Relaxed structures: P-6m2 WN(0001) on Pm-3m Ni3Si(100)

5 cells of WN(0001) on 3 of Ni3Si(100), with [10-10] along [011]; the film is strained by +3.1% and −0.8% in the plane and −0.7% along its normal. The learned potential PET-MAD placed the film on the substrate, for up to three pairs of terminations. DFT then relaxed up to 6 Å on each side of the interface, with the rest of the substrate held and the rest of the film rigid, and the same atoms of each slab alone.

The interface (20 N, 36 Ni, 12 Si and 20 W atoms), relaxed in r2SCAN+rVV10:
88
Lattice="3.4579 3.4579 0 -6.9158 3.4579 0 0 0 38.4" pbc="T T F"
Ni -1.728 1.729 7.284
Ni 1.729 1.729 7.284
Ni -1.728 5.187 7.284
Si 0 0.001 7.418
Si -3.458 3.459 7.418
Si 0 3.459 7.418
Ni -3.459 1.73 9.033
Ni -0.001 1.73 9.033
Ni -5.187 3.46 9.034
Ni -1.729 3.46 9.034
Ni 1.729 3.46 9.034
Ni -3.459 5.188 9.033
Ni -1.73 1.729 10.763
Ni 1.728 1.729 10.763
Si -6.914 3.458 10.777
Si -3.456 3.458 10.777
Si 0.002 3.458 10.777
Ni -1.73 5.187 10.763
Ni -3.458 1.729 12.483
Ni 0 1.729 12.483
Ni -5.187 3.458 12.483
Ni -1.729 3.458 12.483
Ni 1.729 3.458 12.483
Ni -3.458 5.187 12.483
Si 0 0 14.213
Ni -1.729 1.729 14.213
Ni 1.729 1.729 14.213
Si -3.458 3.458 14.213
Si 0 3.458 14.213
Ni -1.729 5.187 14.213
Ni -0.005 1.728 15.938
Ni -5.19 3.45 15.933
Ni -1.727 3.468 15.944
Ni 1.728 3.454 15.936
Ni -3.448 5.188 15.946
Ni -0.006 5.185 15.934
Ni -1.757 1.745 17.636
Ni -5.174 5.157 17.633
Si -0.007 0.017 17.695
Si -3.47 3.446 17.659
Si 0.018 3.45 17.693
Ni -1.71 5.202 17.69
Ni -0.017 1.742 19.38
Ni 1.742 3.439 19.373
Ni -1.738 3.453 19.388
Ni -3.467 5.175 19.382
Ni -3.414 1.734 19.469
Ni -5.184 3.496 19.469
W -1.463 1.397 21.415
W 1.425 1.972 21.409
W -3.476 3.421 21.44
W -0.73 4.08 21.503
W -2.817 6.161 21.501
N -2.999 1.84 22.933
N -0.196 2.502 22.889
N 2.522 3.242 22.892
N -5.059 3.897 22.932
N -2.292 4.605 22.908
W -1.385 1.357 24.259
W 1.371 2.044 24.254
W -3.475 3.426 24.267
W -0.689 4.101 24.284
W -2.785 6.207 24.287
N -2.997 1.816 25.723
N -0.23 2.504 25.703
N 2.529 3.198 25.701
N -5.071 3.892 25.72
N -2.303 4.586 25.697
W -1.404 1.337 27.122
W 1.362 2.029 27.122
W -3.479 3.412 27.122
W -0.713 4.104 27.122
W -2.787 6.178 27.122
N -3.001 1.813 28.471
N -0.235 2.504 28.471
N 2.531 3.196 28.471
N -5.076 3.888 28.471
N -2.31 4.579 28.471
W -1.363 1.377 30.02
W 1.404 2.068 30.02
W -3.437 3.451 30.02
W -0.671 4.143 30.02
W -2.746 6.218 30.02
N -2.949 1.863 31.129
N -0.183 2.554 31.129
N 2.583 3.246 31.129
N -5.024 3.938 31.129
N -2.258 4.629 31.129

The strained slab of P-6m2 WN(0001) alone (20 N and 20 W atoms), relaxed in r2SCAN+rVV10:
40
Lattice="3.4579 3.4579 0 -6.9158 3.4579 0 0 0 23.04" pbc="T T F"
W -1.42 1.346 6.698
W 1.347 2.038 6.698
W -3.494 3.421 6.698
W -0.728 4.112 6.698
W -2.803 6.187 6.698
N -2.995 1.852 8.092
N -0.229 2.544 8.092
N 2.537 3.235 8.092
N -5.07 3.927 8.092
N -2.304 4.618 8.092
W -1.404 1.366 9.475
W 1.363 2.058 9.475
W -3.479 3.441 9.475
W -0.712 4.133 9.475
W -2.787 6.207 9.475
N -2.996 1.822 10.928
N -0.23 2.514 10.928
N 2.536 3.205 10.928
N -5.071 3.897 10.928
N -2.305 4.588 10.928
W -1.403 1.337 12.335
W 1.363 2.028 12.335
W -3.478 3.411 12.335
W -0.712 4.103 12.335
W -2.787 6.178 12.335
N -3.001 1.812 13.684
N -0.234 2.504 13.684
N 2.532 3.195 13.684
N -5.075 3.887 13.684
N -2.309 4.578 13.684
W -1.362 1.376 15.233
W 1.404 2.067 15.233
W -3.437 3.45 15.233
W -0.67 4.142 15.233
W -2.745 6.217 15.233
N -2.949 1.862 16.342
N -0.182 2.554 16.342
N 2.584 3.245 16.342
N -5.023 3.937 16.342
N -2.257 4.628 16.342

The interface (20 N, 36 Ni, 12 Si and 20 W atoms), relaxed in r2SCAN+rVV10:
88
Lattice="3.4579 3.4579 0 -6.9158 3.4579 0 0 0 38.4" pbc="T T F"
Ni -0.001 1.729 7.319
Ni -5.188 3.459 7.319
Ni -1.73 3.459 7.319
Ni 1.728 3.459 7.319
Ni -3.459 5.187 7.319
Ni -0.001 5.187 7.319
Si 0.001 0.001 8.919
Si -3.457 3.459 8.919
Si 0.001 3.459 8.919
Ni -1.73 1.73 8.962
Ni 1.728 1.729 8.962
Ni -1.73 5.187 8.962
Ni -3.458 1.729 10.672
Ni 0 1.729 10.672
Ni -5.188 3.458 10.673
Ni -1.73 3.458 10.673
Ni 1.728 3.458 10.673
Ni -3.458 5.187 10.672
Si 0 0 12.387
Ni -1.729 1.729 12.387
Ni 1.729 1.729 12.387
Si -3.458 3.458 12.387
Si 0 3.458 12.387
Ni -1.729 5.187 12.387
Ni -3.458 1.729 14.116
Ni 0 1.729 14.116
Ni -5.187 3.458 14.116
Ni -1.729 3.458 14.116
Ni 1.729 3.458 14.116
Ni -3.458 5.187 14.116
Ni -1.74 1.732 15.841
Si -3.458 3.458 15.828
Si -0.004 3.457 15.829
Ni -5.184 5.175 15.841
Si -3.459 6.912 15.829
Ni -1.723 5.194 15.863
Ni 0.027 1.741 17.551
Ni -1.742 3.433 17.562
Ni -5.19 3.454 17.619
Ni 1.739 3.487 17.553
Ni -3.487 5.177 17.563
Ni -0.005 5.185 17.619
Si -0.03 3.486 19.219
Si -3.437 6.885 19.221
Si -3.471 3.439 19.279
Ni -1.821 5.098 19.338
Ni -1.617 1.708 19.377
Ni 1.697 1.834 19.378
W 0.389 1.152 21.443
W -1.633 3.283 21.38
W 1.146 3.859 21.441
W -3.64 5.299 21.38
W -4.397 2.531 21.497
N -0.429 4.4 22.85
N -1.172 1.648 22.906
N 1.636 2.305 22.907
N -5.987 3.047 22.861
N -3.188 3.744 22.904
W -1.602 3.242 24.241
W -3.684 5.328 24.242
W 0.453 1.176 24.266
W -4.362 2.563 24.286
W 1.157 3.923 24.264
N -1.138 1.63 25.693
N 1.635 2.321 25.694
N -5.971 3.02 25.67
N -3.197 3.719 25.698
N -0.444 4.406 25.669
W 0.467 1.151 27.105
W -4.374 2.534 27.105
W -1.607 3.226 27.105
W 1.159 3.918 27.105
W -3.682 5.301 27.105
N -1.13 1.627 28.454
N 1.637 2.318 28.454
N -5.971 3.01 28.454
N -3.204 3.701 28.454
N -0.438 4.393 28.454
W 0.509 1.19 30.002
W -4.332 2.574 30.002
W -1.566 3.265 30.002
W 1.201 3.957 30.002
W -3.64 5.34 30.002
N -1.078 1.677 31.112
N 1.689 2.368 31.112
N -5.919 3.06 31.112
N -3.152 3.751 31.112
N -0.386 4.443 31.112
